Relaxed surfaces of Pt2Ge (P-3)

Miller indices refer to the conventional cell with roughly a = 6.6 Å, c = 3.7 Å. A slab's termination, or an adsorbate's site, needn't be the most stable one. Unless it was free, the lattice is the bulk crystal's, which may come from another functional.

A (10-10) slab (18 Ge and 36 Pt atoms), relaxed in r2SCAN:
54
Lattice="6.6618 0 0 0 7.3178 0 0 0 30.0018" pbc="T T F"
Ge 0.106 6.397 7.021
Pt 2.146 0.461 7.442
Ge 1.359 2.736 7.436
Pt 2.148 5.013 7.439
Pt 4.396 6.398 7.546
Pt 3.862 2.738 7.615
Pt 6.096 1.226 8.033
Pt 6.098 4.246 8.022
Ge 3.872 0.867 9.207
Ge 3.875 4.614 9.206
Pt 0.759 6.397 9.61
Pt 0.728 2.745 9.91
Pt 4.668 2.745 10.896
Pt 4.699 6.401 10.881
Ge 6.613 0.805 11.147
Pt 2.498 0.893 11.224
Pt 2.496 4.612 11.22
Ge 6.604 4.673 11.154
Pt 0.87 2.723 12.824
Pt 0.871 6.378 12.913
Ge 3.337 2.758 12.994
Ge 3.337 6.43 13.004
Pt 5.236 0.948 13.165
Pt 5.22 4.611 13.179
Pt 2.245 0.956 14.629
Pt 2.275 4.576 14.623
Ge 0.008 3.633 14.932
Ge 6.638 0.026 14.987
Pt 4.4 2.703 15.291
Pt 4.371 6.402 15.297
Pt 1.425 6.366 16.741
Pt 1.41 2.711 16.754
Ge 3.309 0.902 16.926
Ge 3.308 4.547 16.915
Pt 5.775 4.6 17.006
Pt 5.776 0.936 17.096
Pt 4.147 2.767 18.696
Pt 4.15 6.366 18.7
Ge 0.033 2.855 18.773
Ge 0.042 6.305 18.765
Pt 1.978 0.915 19.023
Pt 1.947 4.577 19.038
Pt 5.918 0.915 20.01
Pt 5.886 4.58 20.309
Ge 2.774 2.793 20.712
Ge 2.77 6.363 20.713
Pt 0.55 2.433 21.886
Pt 0.548 6.731 21.898
Pt 2.784 0.922 22.305
Pt 2.25 4.58 22.373
Ge 5.287 0.923 22.483
Pt 4.5 3.199 22.477
Pt 4.498 5.964 22.481
Ge 6.539 4.581 22.898

A (2-1-11) slab (15 Ge and 30 Pt atoms), relaxed in r2SCAN:
45
Lattice="7.6005 0 0 -1.1581 7.5117 0 0 0 25.2724" pbc="T T F"
Ge 2.892 6.221 7.26
Pt 1.354 4.298 7.423
Ge 1.732 1.916 7.598
Pt 4.1 1.268 7.727
Pt 4.229 4.002 7.71
Pt 5.223 6.902 7.693
Pt 6.801 2.31 7.761
Ge 6.618 4.872 7.975
Pt 0.595 6.964 8.159
Ge 5.942 1.009 9.622
Pt 3.21 6.458 9.853
Pt 0.929 1.585 9.958
Ge 3.536 4.034 10.059
Pt 5.967 3.635 10.2
Pt 1.1 4.468 10.191
Pt 6.1 6.429 10.339
Pt 3.727 1.643 10.66
Ge 0.981 7.071 10.749
Ge 0.181 3.108 12.03
Pt 6.159 1.055 12.191
Pt 2.753 3.736 12.456
Pt 0.127 5.699 12.637
Ge 5.284 6.161 12.636
Pt 2.841 6.624 12.635
Pt 1.373 1.075 12.816
Pt 5.567 3.756 13.082
Ge 3.945 1.703 13.243
Ge 1.988 5.251 14.523
Pt 0.4 3.168 14.612
Pt 4.468 5.894 14.933
Pt 3.026 0.343 15.082
Pt 5.76 1.176 15.073
Ge 0.591 0.777 15.213
Pt 3.197 3.226 15.315
Pt -0.242 5.865 15.419
Ge 5.784 3.802 15.651
Pt 2.373 5.359 17.113
Ge 3.951 7.451 17.297
Pt 4.925 2.502 17.511
Pt 0.026 3.543 17.545
Pt -0.103 0.81 17.563
Pt 5.345 5.421 17.58
Ge 2.394 2.895 17.675
Pt 2.772 0.513 17.849
Ge 0.076 6.101 18.012

A (11-21) slab (30 Ge and 60 Pt atoms), relaxed in r2SCAN with the first 28 atoms held:
90
Lattice="7.6005 0 0 2.3162 15.0234 0 0 0 26.5356" pbc="T T F"
Pt 7.362 3.015 11.257
Pt 8.52 10.526 11.257
Ge 1.587 1.103 11.436
Ge 2.745 8.615 11.436
Ge 4.078 4.108 12.036
Ge 5.236 11.619 12.036
Ge 6.568 7.112 12.636
Ge 7.726 14.623 12.636
Pt 8.394 5.2 12.816
Pt 9.552 12.712 12.816
Pt 5.259 2.207 13.07
Pt 6.417 9.719 13.07
Pt 2.38 2.828 13.284
Pt 4.014 7.441 13.251
Pt 3.538 10.34 13.284
Pt 5.172 14.952 13.251
Pt 7.577 0.55 13.465
Pt 8.735 8.062 13.465
Pt 5.601 5.068 13.72
Pt 6.759 12.58 13.72
Ge 7.426 3.157 13.899
Ge 8.584 10.669 13.899
Ge 2.316 6.161 14.499
Ge 3.474 13.673 14.499
Ge 3.649 1.654 15.099
Ge 4.807 9.166 15.099
Pt 6.632 7.254 15.279
Pt 7.79 14.766 15.279
Ge 2.607 14.22 6.592
Ge 2.45 2.704 7.854
Ge 3.899 10.266 7.906
Pt 3.946 0.657 8.139
Pt 5.407 8.331 8.106
Pt 3.698 12.782 8.241
Pt 2.358 5.224 8.33
Pt 8.496 13.834 8.328
Pt 1.119 0.616 8.394
Pt 7.68 3.387 8.403
Pt 7.265 6.202 8.423
Ge 7.82 8.756 8.437
Pt 9.046 10.91 8.369
Ge 6.109 13.194 8.384
Ge 4.678 6.04 8.488
Pt 4.726 3.506 8.724
Ge 6.173 1.484 8.79
Pt 2.697 8.163 8.856
Pt 6.289 10.751 9.189
Ge 9.479 12.578 10.239
Ge 8.344 5.055 10.272
Pt 2.564 3.043 10.388
Pt 3.749 10.597 10.399
Pt 7.035 0.181 10.692
Pt 5.7 5.372 10.705
Pt 8.163 7.716 10.67
Pt 4.248 0.824 10.846
Pt 6.883 12.963 10.76
Pt 5.413 8.367 10.867
Pt 2.961 6.07 10.99
Pt 4.079 13.554 10.969
Pt 4.591 11.711 15.546
Pt 3.473 4.227 15.566
Pt 0.988 1.933 15.69
Pt 2.138 9.414 15.668
Pt 5.801 2.576 15.844
Pt 8.269 4.817 15.776
Pt 9.452 12.409 15.831
Pt 6.99 10.065 15.866
Pt 3.803 7.183 16.137
Pt 4.988 14.738 16.148
Ge 5.673 5.203 16.296
Ge 6.809 12.725 16.263
Pt 1.263 7.03 17.346
Ge 6.663 1.274 17.745
Pt 4.855 9.617 17.68
Pt 2.826 14.275 17.812
Ge 2.873 11.741 18.048
Pt 4.117 2.141 18.142
Ge 7.333 9.025 18.099
Pt 7.888 11.579 18.113
Pt 7.472 14.394 18.133
Pt 6.657 3.946 18.207
Ge 1.443 4.586 18.152
Pt 6.107 6.871 18.166
Pt 5.194 12.557 18.206
Pt 3.854 4.998 18.295
Pt 1.29 2.1 18.397
Pt 2.145 9.45 18.429
Ge 3.653 7.514 18.63
Ge 2.786 0.053 18.681
Ge 4.945 3.561 19.943

A (02-21) slab (15 Ge and 30 Pt atoms), relaxed in r2SCAN:
45
Lattice="6.6618 0 0 -3.3309 9.3185 0 0 0 24.9161" pbc="T T F"
Pt 1.255 1.809 7.642
Ge -0.183 5.831 7.675
Pt -1.155 8.171 7.813
Ge 3.206 9.135 7.81
Pt -0.885 3.361 7.937
Ge 3.34 3.163 7.998
Pt 4 5.627 8.042
Pt 4.3 0.833 8.203
Pt 1.733 7.295 8.522
Pt 1.474 4.536 9.116
Ge -0.053 8.731 9.957
Pt 2.319 1.789 10.132
Ge 0.014 2.853 10.173
Pt -0.807 6.211 10.216
Pt -2.662 8.567 10.191
Ge 3.233 6.146 10.318
Pt 4.391 3.792 10.56
Pt 5.223 1.022 10.961
Pt 1.439 7.553 11.569
Pt 2.262 4.803 12.186
Ge 3.338 2.381 12.339
Pt -0.781 9.146 12.429
Pt 0.781 2.347 12.487
Ge 0 5.747 12.458
Ge 3.324 9.112 12.577
Pt -2.262 6.69 12.73
Pt 5.223 3.94 13.347
Pt 4.769 1.153 13.955
Pt 2.271 7.701 14.356
Ge 3.429 5.348 14.598
Pt 2.662 2.926 14.725
Pt 0.807 5.283 14.7
Ge -0.014 8.64 14.743
Pt 1.012 0.386 14.784
Ge 0.053 2.763 14.959
Pt -1.474 6.957 15.8
Pt 4.928 4.198 16.394
Pt 5.692 1.342 16.713
Pt 2.662 5.866 16.874
Ge 3.322 8.33 16.918
Pt 0.885 8.132 16.979
Ge 3.456 2.358 17.106
Pt 1.155 3.322 17.103
Ge 0.183 5.662 17.241
Pt 2.076 0.365 17.274
